Relaxed structures: MoTe2 on WS2

In the stack, the two sheets are strained by up to about 3% to share a cell.

The stack (Mo3S8Te6W4), relaxed in r2SCAN+rVV10:
21
Lattice="6.2419 0 0 -3.121 5.4057 0 0 0 24.4004" pbc="T T F"
S 0.001 1.802 6.982
S 3.121 1.802 6.984
S -1.561 4.504 6.983
S 1.56 4.505 6.982
W 3.119 0.001 8.564
W -1.56 2.702 8.564
W 1.562 2.704 8.564
W 3.121 5.405 8.563
S 0.004 1.801 10.142
S 3.122 1.803 10.15
S -1.562 4.503 10.147
S 1.557 4.507 10.145
Te 2.393 0.172 13.826
Te -0.736 1.973 13.831
Te 2.393 3.77 13.828
Mo 0.311 0.17 15.602
Mo 3.43 1.971 15.606
Mo 0.31 3.774 15.603
Te 2.39 0.169 17.379
Te -0.73 1.972 17.379
Te 2.391 3.774 17.378
